Relaxed point defects in In2AlSb3 (I-4m2)

Each is one defect in a periodic cell, named by the atoms that it adds and removes. Nearby atoms may have rearranged, and its site needn't be the most stable one. Unless it was free, the lattice is the bulk crystal's, which may come from another functional.

In in place of one Sb atom (Al9In19Sb26, charge -2), relaxed in r2SCAN+rVV10:
54
Lattice="13.5574 0 0 0 13.5574 0 6.7787 6.7787 9.6056" pbc="T T T"
Al 0.041 0.03 0.022
Al 9.086 9.078 0.002
Sb 2.298 4.474 1.44
Sb 11.323 4.487 1.424
Sb 6.804 4.483 1.458
Sb 2.3 9.033 1.468
Sb 6.808 9.016 1.459
Sb 11.343 9.035 1.472
Sb 6.809 13.547 1.455
Sb 2.312 13.575 1.466
Sb 11.315 13.563 1.452
In 2.212 6.739 3.121
In 6.76 6.746 3.145
In 11.317 6.739 3.122
In 2.216 11.306 3.139
In 6.762 11.282 3.14
In 11.322 11.308 3.144
In 11.386 2.253 3.163
In 6.757 15.79 3.173
In 15.683 15.809 3.198
Sb 13.544 6.738 4.828
Sb 4.489 6.751 4.802
Sb 9.044 6.754 4.793
Sb 4.498 11.306 4.808
Sb 9.04 11.297 4.799
Sb 4.485 15.808 4.773
Sb 9.05 15.807 4.75
In 13.522 15.77 4.796
Sb 13.549 11.306 4.852
In 13.529 9.01 6.426
In 13.554 13.643 6.439
In 13.539 17.931 6.397
In 9.024 9.02 6.459
In 18.044 9.023 6.457
In 9.048 13.578 6.454
In 18.037 13.58 6.476
In 9.043 18.031 6.465
In 18.034 18.032 6.483
Sb 6.759 9.07 8.14
Sb 11.288 9.068 8.146
Sb 15.779 9.061 8.141
Sb 6.776 13.606 8.126
Sb 11.303 13.576 8.147
Sb 6.771 18.12 8.136
Sb 11.313 18.128 8.138
Sb 15.787 13.581 8.177
Sb 15.763 18.113 8.156
Al 11.313 6.794 9.604
Al 15.86 6.792 9.6
Al 6.818 11.349 9.595
Al 11.315 11.342 9.603
Al 15.852 11.33 9.603
Al 6.822 15.862 9.604
Al 11.324 15.856 9.581

In in place of one Sb atom (Al9In19Sb26, charge -1, atomic moments summing to 0.5 μB), relaxed in r2SCAN+rVV10:
54
Lattice="13.5574 0 0 0 13.5574 0 6.7787 6.7787 9.6056" pbc="T T T"
Al 0.056 0.027 0.002
Al 9.075 9.079 0.007
Sb 2.305 4.5 1.432
Sb 11.328 13.519 1.428
Sb 6.81 4.498 1.463
Sb 11.343 4.479 1.466
Sb 2.292 9.037 1.471
Sb 6.807 9.02 1.464
Sb 11.339 9.012 1.465
Sb 6.81 13.548 1.461
Sb 2.318 13.576 1.457
In 2.22 6.749 3.126
In 11.311 6.744 3.145
In 6.758 6.756 3.149
In 2.237 11.313 3.13
In 6.767 11.282 3.142
In 11.306 11.276 3.137
In 6.76 2.237 3.158
In 15.704 2.266 3.156
In 11.334 15.721 3.152
Sb 13.552 6.745 4.831
Sb 4.491 6.753 4.801
Sb 9.037 6.764 4.797
Sb 4.506 11.299 4.804
Sb 9.04 11.299 4.8
Sb 13.553 11.303 4.82
Sb 4.49 15.815 4.77
Sb 9.047 15.811 4.781
In 13.561 15.814 4.798
In 13.534 9.015 6.442
In 13.463 13.59 6.448
In 13.56 17.955 6.443
In 9.023 9.026 6.458
In 18.054 9.02 6.452
In 9.018 13.564 6.463
In 18.043 13.574 6.454
In 18.045 18.04 6.477
In 9.052 18.052 6.471
Sb 6.761 9.068 8.136
Sb 11.288 9.069 8.139
Sb 15.795 9.068 8.137
Sb 6.752 13.601 8.134
Sb 15.778 13.602 8.133
Sb 6.776 18.112 8.13
Sb 11.314 18.133 8.144
Sb 11.262 13.587 8.172
Sb 15.793 18.121 8.168
Al 11.322 6.802 9.603
Al 15.846 6.806 9.603
Al 6.82 11.337 9.593
Al 11.327 11.327 9.603
Al 15.843 11.322 9.602
Al 6.82 15.86 9.603
Al 11.323 15.872 9.599

Sb in place of one Al atom (Al24In50Sb76, charge +2), relaxed in r2SCAN+rVV10:
150
Lattice="-11.2978 -11.2978 -9.6056 -11.2978 11.2978 -9.6056 11.2978 -11.2978 -9.6056" pbc="T T T"
In -13.552 -8.949 -25.613
In -9.053 -8.949 -25.615
Sb -6.765 -13.553 -24.008
Sb -11.301 -9.034 -23.969
Sb -6.765 -9.042 -24.008
In -6.782 -11.297 -22.342
In -15.815 -6.773 -22.349
In -11.3 -6.752 -22.328
In -6.788 -6.775 -22.349
Sb -4.521 -15.811 -20.678
Sb -9.031 -11.296 -20.664
Sb -4.517 -11.297 -20.677
Sb -13.562 -6.773 -20.67
Sb -9.037 -6.773 -20.669
Sb -4.523 -6.782 -20.679
Sb -18.056 -2.268 -20.678
Sb -13.556 -2.257 -20.671
Sb -9.045 -2.257 -20.67
Sb -4.548 -2.268 -20.674
Al -4.529 -18.058 -19.209
Al 0.005 -18.023 -19.163
Al -9.03 -13.556 -19.21
Al -4.514 -13.552 -19.213
Al -13.556 -9.029 -19.212
Al -9.03 -9.029 -19.21
Al -4.514 -9.037 -19.214
Al 0.003 -4.57 -19.169
Al -18.06 -4.528 -19.214
Al -13.554 -4.513 -19.21
Al -9.038 -4.513 -19.209
Al -4.53 -4.529 -19.212
Sb -0.004 -0.003 -19.211
Sb -6.773 -13.562 -17.752
Sb -2.257 -13.553 -17.75
Sb -11.296 -9.029 -17.757
Sb -6.773 -9.035 -17.753
Sb -2.257 -9.043 -17.752
Sb -2.268 -18.052 -17.746
Sb -15.812 -4.519 -17.745
Sb -11.298 -4.516 -17.746
Sb -6.782 -4.522 -17.745
Sb -2.269 -4.546 -17.749
Sb -15.816 0.001 -17.738
Sb -11.301 0.002 -17.745
Sb -6.784 0 -17.734
Sb -20.211 0.002 -17.616
Sb -2.387 -0.001 -17.613
In -6.774 -15.813 -16.072
In -2.26 -15.792 -16.058
In 2.258 -15.79 -16.053
In -6.753 -11.299 -16.095
In -2.253 -11.299 -16.071
In 2.256 -11.295 -16.068
In -11.299 -6.78 -16.079
In -6.776 -6.785 -16.073
In -2.262 -6.807 -16.059
In 2.258 -6.802 -16.06
In -15.811 -2.267 -16.072
In -11.302 -2.259 -16.071
In -6.795 -2.27 -16.07
In -15.812 2.265 -16.073
In -11.301 2.259 -16.071
In -6.791 2.266 -16.07
In -2.254 -2.357 -16.009
In 2.244 -2.351 -16.011
Sb -9.035 -11.299 -14.453
Sb -4.522 -15.819 -14.408
Sb -0.002 -15.812 -14.403
Sb 4.523 -15.821 -14.408
Sb -4.516 -11.298 -14.413
Sb 0 -11.297 -14.409
Sb 4.518 -11.297 -14.411
Sb -13.556 -6.763 -14.414
Sb -9.043 -6.764 -14.414
Sb -4.525 -6.774 -14.409
Sb -0.001 -6.778 -14.407
Sb 4.521 -6.775 -14.409
Sb -13.558 -2.258 -14.409
Sb -9.047 -2.259 -14.407
Sb -4.542 -2.256 -14.402
Sb -0.003 -2.262 -14.365
Sb -13.559 2.255 -14.411
Sb -9.044 2.256 -14.409
Sb -4.54 2.256 -14.399
In -8.954 -13.551 -12.809
In -4.497 -13.556 -12.759
In 4.488 -13.557 -12.758
In -8.953 -9.051 -12.806
In -4.497 -9.038 -12.762
In 4.491 -9.037 -12.758
In -0.004 -13.55 -12.744
In -0.002 -9.041 -12.749
In -13.566 -4.51 -12.745
In -9.034 -4.513 -12.744
In -4.519 -4.525 -12.742
In -0.001 -4.542 -12.723
In 4.513 -4.524 -12.744
In -13.558 -0.001 -12.747
In -9.041 -0.002 -12.746
In -4.521 -0.001 -12.735
In -0.002 0 -12.707
In -13.569 4.505 -12.746
In -9.033 4.507 -12.746
Sb -11.301 -8.914 -11.2
Sb -11.302 8.911 -11.205
Sb -6.756 -9.022 -11.071
Sb -2.257 -9.033 -11.07
Sb 2.253 -9.035 -11.067
Sb 6.752 -9.024 -11.067
Sb -11.298 -4.516 -11.079
Sb -6.778 -4.513 -11.071
Sb -2.264 -4.518 -11.065
Sb 2.263 -4.518 -11.063
Sb -11.298 -0.002 -11.073
Sb -6.781 0.002 -11.069
Sb -2.268 0.002 -11.06
Sb -11.299 4.514 -11.082
Sb -6.777 4.518 -11.074
Al -6.727 -11.292 -9.655
Al -2.256 -11.291 -9.611
Al 2.254 -11.292 -9.608
Al 6.727 -11.293 -9.649
Al -6.763 -6.76 -9.605
Al -2.254 -6.775 -9.606
Al 2.262 -6.775 -9.604
Al -11.292 -2.254 -9.6
Al -6.777 -2.253 -9.605
Al -2.26 -2.259 -9.606
Al -11.293 2.255 -9.603
Al -6.776 2.263 -9.607
Sb 0.002 -2.267 -8.152
Sb -9.024 -6.753 -8.139
Sb -4.513 -6.777 -8.14
Sb 0.001 -6.781 -8.143
Sb 4.517 -6.776 -8.137
Sb -9.034 -2.253 -8.141
Sb -4.518 -2.262 -8.147
Sb -9.035 2.257 -8.145
Sb -4.518 2.264 -8.148
Sb -9.025 6.758 -8.145
In -4.526 -4.516 -6.47
In -0.003 -4.52 -6.477
In -4.543 0 -6.488
In 0 0 -6.503
In -4.526 4.515 -6.469
Sb -2.258 -4.54 -4.809
Sb 2.253 -4.54 -4.812
Sb -2.263 -0.002 -4.847
In -2.359 -2.251 -3.203
In -2.357 2.246 -3.201

Sb in place of one In atom (Al25In49Sb76, charge +2), relaxed in r2SCAN+rVV10:
150
Lattice="-11.2978 -11.2978 -9.6056 -11.2978 11.2978 -9.6056 11.2978 -11.2978 -9.6056" pbc="T T T"
In -8.974 -13.538 -25.703
In -8.975 -9.067 -25.698
Sb -6.751 -13.584 -24.017
Sb -11.297 -8.997 -24.034
Sb -6.751 -9.009 -24.016
In -6.731 -11.297 -22.422
In -15.845 -6.744 -22.359
In -6.752 -6.742 -22.36
In -11.297 -6.739 -22.294
Sb -4.508 -15.828 -20.671
Sb -8.989 -11.295 -20.668
Sb -4.526 -11.298 -20.677
Sb -4.506 -6.766 -20.671
Sb -13.582 -6.75 -20.683
Sb -9.011 -6.75 -20.682
Sb -18.072 -2.257 -20.68
Sb -13.555 -2.255 -20.685
Sb -9.039 -2.255 -20.683
Sb -4.522 -2.258 -20.68
Al -4.518 -13.561 -19.221
Al -13.527 -8.975 -19.199
Al -9.064 -8.975 -19.201
Al -4.516 -9.029 -19.223
Al -18.074 -4.503 -19.206
Al -13.55 -4.492 -19.205
Al -9.035 -4.492 -19.202
Al -4.512 -4.503 -19.206
Sb -2.26 -13.555 -17.753
Sb -6.788 -13.536 -17.768
Sb -6.786 -9.058 -17.772
Sb -2.26 -9.044 -17.754
Sb -15.813 -4.522 -17.752
Sb -6.774 -4.52 -17.751
Sb -20.33 -0.003 -17.777
Sb -15.805 0.001 -17.753
Sb -11.293 0.001 -17.751
Sb -6.785 0.002 -17.75
Sb -2.26 -0.003 -17.779
Sb -2.243 -18.08 -17.736
Sb -11.296 -9.031 -17.725
Sb -11.296 -4.506 -17.745
Sb -2.241 -4.523 -17.738
In -2.269 -15.812 -16.075
In 2.268 -15.812 -16.073
In -6.783 -11.297 -16.064
In -2.26 -11.301 -16.071
In 2.26 -11.299 -16.07
In -15.799 -6.785 -16.089
In -11.298 -6.753 -16.06
In -6.798 -6.786 -16.09
In -2.268 -6.793 -16.074
In 2.269 -6.79 -16.075
In -15.789 -2.261 -16.086
In -6.801 -2.26 -16.082
In -11.296 -2.249 -16.068
In -2.32 -2.239 -16.097
In -11.297 2.25 -16.07
In -2.32 2.229 -16.094
In -15.79 2.26 -16.086
In -6.801 2.261 -16.083
Sb -4.532 -15.798 -14.429
Sb -0.001 -15.835 -14.424
Sb 4.531 -15.795 -14.428
Sb -9.035 -11.296 -14.406
Sb -4.521 -11.297 -14.413
Sb 0 -11.302 -14.413
Sb 4.521 -11.295 -14.414
Sb -13.56 -6.781 -14.411
Sb -9.037 -6.781 -14.411
Sb -4.533 -6.8 -14.432
Sb 0.002 -6.767 -14.426
Sb 4.531 -6.797 -14.43
Sb -13.553 -2.26 -14.407
Sb -9.04 -2.26 -14.406
Sb -4.542 -2.287 -14.409
Sb 0.002 -2.309 -14.436
Sb -13.554 2.262 -14.407
Sb -9.041 2.26 -14.407
Sb -4.543 2.286 -14.408
In -4.518 -13.552 -12.75
In 0 -13.567 -12.751
In 0 -9.036 -12.752
In 4.518 -9.041 -12.751
In -4.551 -4.556 -12.755
In 4.545 -4.552 -12.755
In -13.557 -4.521 -12.753
In -9.042 -4.521 -12.752
In -13.56 0.001 -12.756
In -9.042 0.001 -12.753
In -4.571 -0.001 -12.812
Sb 0 -0.006 -12.759
In -13.555 4.523 -12.754
In -9.041 4.521 -12.755
In -9.034 -13.559 -12.749
In 4.515 -13.549 -12.749
In -9.038 -9.035 -12.748
In -4.52 -9.043 -12.749
In -0.002 -4.564 -12.693
Sb -11.299 -9.036 -11.076
Sb -6.778 -9.038 -11.074
Sb -2.257 -9.039 -11.08
Sb 2.26 -9.038 -11.081
Sb 6.775 -9.038 -11.072
Sb -11.298 -4.523 -11.073
Sb -6.791 -4.53 -11.062
Sb -2.286 -4.543 -11.08
Sb 2.284 -4.543 -11.08
Sb -11.301 0 -11.075
Sb -6.774 -0.001 -11.069
Sb -2.307 0.004 -11.061
Sb -11.296 4.52 -11.075
Sb -6.79 4.531 -11.065
Sb -11.299 9.035 -11.08
Al -11.293 -11.298 -9.633
Al -6.753 -11.294 -9.621
Al -2.246 -11.293 -9.615
Al 2.258 -11.292 -9.615
Al 6.761 -11.295 -9.62
Al -11.294 -6.781 -9.613
Al -6.778 -6.79 -9.599
Al -2.254 -6.795 -9.602
Al 2.261 -6.795 -9.601
Al 6.784 -6.789 -9.599
Al -11.295 -2.259 -9.612
Al -6.775 -2.264 -9.612
Al -2.23 -2.311 -9.597
Al 2.235 -2.311 -9.597
Al -11.296 2.261 -9.613
Al -6.776 2.269 -9.615
Al -11.293 6.783 -9.618
Sb -4.506 -2.238 -8.163
Sb -4.509 2.24 -8.165
Sb -9.05 -6.781 -8.129
Sb -4.516 -6.776 -8.148
Sb 0.001 -6.789 -8.142
Sb 4.521 -6.776 -8.146
Sb -9.035 -2.257 -8.146
Sb 0.001 -2.262 -8.123
Sb -9.036 2.254 -8.148
Sb -9.049 6.775 -8.134
In -4.503 -4.515 -6.484
In 0 -4.543 -6.458
In 4.501 -4.513 -6.482
In -4.515 0 -6.459
In -0.001 -0.001 -6.446
Sb -2.261 -4.516 -4.808
Sb 2.259 -4.516 -4.806
Sb -2.263 0.002 -4.8
In -2.267 -2.262 -3.144
In -2.266 2.263 -3.142

One interstitial Al atom (Al26In50Sb75, charge +3), relaxed in r2SCAN+rVV10:
151
Lattice="-11.2978 -11.2978 -9.6056 -11.2978 11.2978 -9.6056 11.2978 -11.2978 -9.6056" pbc="T T T"
In -9.007 -13.539 -25.68
In -13.526 -8.997 -25.659
In -9.026 -9.026 -25.67
Sb -6.769 -13.558 -24.004
Sb -11.275 -9.016 -23.998
Sb -6.776 -9.038 -24.007
In -11.269 -11.273 -22.355
In -6.772 -11.296 -22.354
In -6.775 -6.772 -22.369
In -6.771 -15.814 -22.346
In -15.808 -6.784 -22.338
In -11.291 -6.757 -22.329
Sb -4.519 -15.812 -20.664
Sb -9.024 -11.304 -20.671
Sb -4.517 -11.305 -20.678
Sb -13.549 -6.783 -20.662
Sb -9.01 -6.789 -20.659
Sb -4.515 -6.795 -20.691
Sb -18.071 -2.259 -20.662
Sb -13.549 -2.256 -20.662
Sb -9.007 -2.257 -20.652
Sb -4.517 -2.228 -20.695
Al -4.514 -4.509 -19.31
Al -4.519 -18.066 -19.199
Al 0.003 -18.072 -19.202
Al -9.038 -13.555 -19.2
Al -4.517 -13.554 -19.201
Al 0.001 -13.556 -19.198
Al -9.054 -9.051 -19.208
Al -13.557 -9.035 -19.198
Al -4.515 -9.048 -19.229
Al -18.053 -4.522 -19.211
Al -13.564 -4.519 -19.209
Al -9.123 -4.527 -19.24
Al -18.062 -0.003 -19.2
Al -13.558 -0.004 -19.194
Sb -6.773 -9.088 -17.772
Sb -2.258 -9.088 -17.772
Sb -6.779 0.065 -17.778
Sb -2.259 0.067 -17.778
Sb -2.257 -18.056 -17.743
Sb -6.776 -13.562 -17.741
Sb -2.259 -13.563 -17.738
Sb -11.296 -9.051 -17.736
Sb -15.81 -4.519 -17.735
Sb -11.312 -4.517 -17.719
Sb -6.723 -4.512 -17.702
Sb -2.299 -4.505 -17.717
Sb -20.326 0.015 -17.743
Sb -15.813 0.007 -17.734
Sb -11.297 0.018 -17.736
In -6.777 -15.81 -16.055
In -2.258 -15.81 -16.051
In 2.259 -15.813 -16.058
In -6.805 -11.323 -16.051
In 2.274 -11.302 -16.061
In -6.877 -6.893 -16.057
In -2.161 -6.886 -16.067
In -11.326 -6.793 -16.069
In 2.294 -6.796 -16.073
In -15.818 -2.258 -16.066
In -11.323 -2.239 -16.068
In -6.878 -2.131 -16.066
In -2.158 -2.13 -16.068
In -15.815 2.26 -16.056
In -11.306 2.274 -16.061
In -6.806 2.296 -16.052
In -2.225 -11.323 -16.049
Al -4.502 -4.544 -15.969
Sb -4.518 -15.825 -14.398
Sb 0.007 -15.814 -14.397
Sb 4.52 -15.812 -14.408
Sb -9.054 -11.313 -14.387
Sb -4.515 -11.316 -14.429
Sb 0.025 -11.313 -14.39
Sb 4.528 -11.289 -14.403
Sb -13.567 -6.774 -14.396
Sb -9.087 -6.769 -14.373
Sb -4.517 -6.779 -14.403
Sb 0.049 -6.769 -14.381
Sb 4.532 -6.773 -14.397
Sb -13.567 -2.257 -14.399
Sb -9.082 -2.258 -14.376
Sb -4.517 -2.279 -14.424
Sb 0.049 -2.26 -14.38
Sb -13.557 2.26 -14.401
Sb -9.056 2.282 -14.392
Sb -4.516 2.261 -14.431
In 4.519 -13.554 -12.764
In -13.554 4.528 -12.765
In -4.511 -13.571 -12.73
In 0.012 -13.574 -12.719
In -9.057 -9.056 -12.744
In 0.023 -9.054 -12.749
In -13.557 -9.031 -12.743
In 4.526 -9.032 -12.746
In -13.567 -4.514 -12.741
In -9.061 -4.512 -12.72
In 0.027 -4.514 -12.722
In -13.557 0.002 -12.746
In -9.06 0.026 -12.744
In -9.032 4.542 -12.726
In -4.511 -9.198 -12.621
In -4.519 -4.519 -12.596
In -4.51 0.13 -12.635
Sb -11.304 -9.031 -11.063
Sb 2.27 -9.029 -11.069
Sb 6.781 -9.02 -11.068
Sb -11.315 -4.516 -11.057
Sb 2.279 -4.518 -11.053
Sb -11.307 -0.005 -11.061
Sb -6.81 -0.021 -11.057
Sb -2.214 -0.018 -11.053
Sb -11.314 4.51 -11.059
Sb -6.771 4.514 -11.062
Sb -6.813 -9.02 -11.049
Sb -2.215 -9.021 -11.044
Sb -6.824 -4.518 -11.028
Sb -2.212 -4.517 -11.032
Sb -11.316 9.042 -11.049
Al -11.275 -11.285 -9.604
Al 2.241 -11.282 -9.608
Al 6.779 -11.276 -9.623
Al -6.774 -6.777 -9.565
Al -2.262 -6.775 -9.565
Al 2.259 -6.777 -9.595
Al -6.777 -2.256 -9.565
Al -2.258 -2.257 -9.566
Al -11.275 2.25 -9.604
Al -6.764 2.262 -9.598
Al -11.199 6.771 -9.638
Sb -9.042 -6.77 -8.131
Sb -4.518 -6.775 -8.119
Sb 0.005 -6.77 -8.129
Sb 4.519 -6.762 -8.134
Sb -9.042 -2.26 -8.127
Sb -4.517 -2.254 -8.123
Sb 0.008 -2.26 -8.127
Sb -9.028 2.246 -8.138
Sb -4.513 2.257 -8.135
Sb -9.01 6.778 -8.117
In -4.519 -4.513 -6.453
In 0.008 -4.515 -6.452
In -4.513 0.008 -6.452
In -0.006 -0.007 -6.452
In -4.517 4.519 -6.462
Sb -2.258 -4.512 -4.805
Sb 2.26 -4.513 -4.791
Sb -2.259 0.01 -4.792
In -2.252 -2.257 -3.157
In 2.262 -2.275 -3.113

One interstitial In atom (Al25In51Sb75, charge +2, atomic moments summing to 0.5 μB), relaxed in r2SCAN+rVV10:
151
Lattice="-11.2978 -11.2978 -9.6056 -11.2978 11.2978 -9.6056 11.2978 -11.2978 -9.6056" pbc="T T T"
In -9.028 -13.558 -25.672
In -13.54 -9.017 -25.666
In -9.034 -9.039 -25.667
Sb -6.779 -13.562 -24.007
Sb -11.291 -9.031 -24.006
Sb -6.777 -9.041 -24.011
In -6.78 -11.3 -22.355
In -6.785 -6.776 -22.365
In -11.287 -11.281 -22.348
In -15.812 -6.768 -22.338
In -11.313 -6.773 -22.346
Sb -4.524 -15.815 -20.669
Sb -9.032 -11.3 -20.673
Sb -4.516 -11.306 -20.685
Sb -13.556 -6.775 -20.661
Sb -9.038 -6.794 -20.683
Sb -4.516 -6.794 -20.696
Sb -18.068 -2.258 -20.661
Sb -13.553 -2.258 -20.658
Sb -9.037 -2.246 -20.68
Sb -4.518 -2.238 -20.693
Al -9.155 -4.52 -19.273
Al -4.507 -4.516 -19.288
Al -4.515 -18.069 -19.206
Al 0.005 -18.072 -19.202
Al -9.03 -13.551 -19.202
Al -4.513 -13.555 -19.208
Al 0.003 -13.552 -19.201
Al -13.543 -9.018 -19.184
Al -9.047 -9.044 -19.211
Al -4.512 -9.047 -19.232
Al -18.044 -4.517 -19.209
Al -13.564 -4.516 -19.203
Al -18.074 -0.015 -19.179
Al -13.541 -0.016 -19.173
Sb -6.771 -9.086 -17.773
Sb -2.252 -9.089 -17.777
Sb -6.835 -4.528 -17.788
Sb -2.174 -4.525 -17.807
Sb -6.773 0.04 -17.769
Sb -2.257 0.047 -17.776
Sb -2.257 -18.068 -17.743
Sb -6.77 -13.567 -17.743
Sb -2.259 -13.564 -17.74
Sb -11.286 -9.04 -17.729
Sb -15.808 -4.522 -17.734
Sb -11.323 -4.522 -17.722
Sb -20.337 -0.003 -17.731
Sb -15.813 -0.005 -17.731
Sb -11.281 -0.003 -17.726
In -6.773 -15.819 -16.061
In -2.258 -15.818 -16.059
In 2.254 -15.817 -16.059
In -6.788 -11.323 -16.06
In -2.243 -11.321 -16.055
In 2.268 -11.301 -16.061
In -6.851 -6.888 -16.055
In -2.176 -6.888 -16.065
In -15.812 -6.779 -16.06
In -11.307 -6.788 -16.058
In 2.279 -6.789 -16.067
In -15.819 -2.267 -16.06
In -11.311 -2.258 -16.058
In -6.852 -2.174 -16.069
In -2.187 -2.167 -16.077
In -15.813 2.25 -16.058
In -11.295 2.262 -16.062
In -6.788 2.278 -16.062
In -4.488 -4.55 -15.973
Sb -4.516 -15.822 -14.401
Sb -0.002 -15.819 -14.4
Sb 4.518 -15.816 -14.409
Sb -9.035 -11.306 -14.4
Sb -4.518 -11.332 -14.415
Sb 0.01 -11.306 -14.402
Sb 4.526 -11.293 -14.405
Sb -13.559 -6.778 -14.395
Sb -9.066 -6.778 -14.368
Sb 0.037 -6.775 -14.375
Sb 4.527 -6.776 -14.4
Sb -13.563 -2.262 -14.399
Sb -9.065 -2.262 -14.377
Sb 0.024 -2.261 -14.383
Sb -13.552 2.258 -14.405
Sb -9.037 2.267 -14.403
Sb -4.515 2.282 -14.42
Sb -4.516 -6.918 -14.318
Sb -4.521 -2.15 -14.337
In 4.512 -13.558 -12.759
In -13.548 4.524 -12.761
In -9.017 -13.562 -12.74
In -4.513 -13.581 -12.727
In -0.014 -13.565 -12.741
In -9.045 -9.06 -12.737
In 0.011 -9.058 -12.741
In -13.554 -9.038 -12.741
In 4.517 -9.036 -12.746
In -13.565 -4.519 -12.738
In -9.049 -4.516 -12.718
In 0.007 -4.515 -12.723
In 4.517 -4.519 -12.74
In -13.552 0 -12.748
In -9.043 0.018 -12.743
In -9.015 4.525 -12.746
In -4.511 -9.238 -12.581
In -4.523 -4.525 -12.636
In -4.512 0.167 -12.606
Sb -11.298 -9.033 -11.062
Sb 2.264 -9.032 -11.065
Sb 6.779 -9.025 -11.073
Sb -11.308 -4.516 -11.057
Sb 2.268 -4.515 -11.056
Sb -11.297 -0.003 -11.069
Sb -11.288 4.506 -11.083
Sb -6.77 4.521 -11.061
Sb -11.291 9.055 -11.078
Sb -6.815 -9.042 -11.022
Sb -2.21 -9.043 -11.016
Sb -6.807 -4.517 -11.027
Sb -2.23 -4.517 -11.03
Sb -6.81 0.003 -11.03
Sb -2.215 0.005 -11.026
Al -11.15 6.78 -9.678
Al -11.276 -11.287 -9.606
Al 2.254 -11.287 -9.606
Al 6.782 -11.28 -9.623
Al -6.774 -6.778 -9.566
Al -2.254 -6.775 -9.566
Al 2.265 -6.774 -9.597
Al -6.772 -2.251 -9.566
Al -2.25 -2.252 -9.569
Al -11.271 2.256 -9.612
Al -6.769 2.279 -9.582
Sb -9.042 -6.778 -8.126
Sb -4.516 -6.781 -8.12
Sb 0.011 -6.777 -8.126
Sb 4.525 -6.771 -8.138
Sb -9.042 -2.26 -8.127
Sb -4.511 -2.257 -8.122
Sb 0.014 -2.26 -8.127
Sb -9.033 2.258 -8.13
Sb -4.509 2.263 -8.13
Sb -8.989 6.775 -8.124
In -4.516 -4.52 -6.455
In 0.014 -4.519 -6.452
In -4.511 0.007 -6.455
In 0.003 -0.005 -6.453
Sb -2.253 -4.516 -4.805
Sb 2.27 -4.516 -4.794
Sb -2.254 0.004 -4.795
In -2.253 -2.262 -3.151
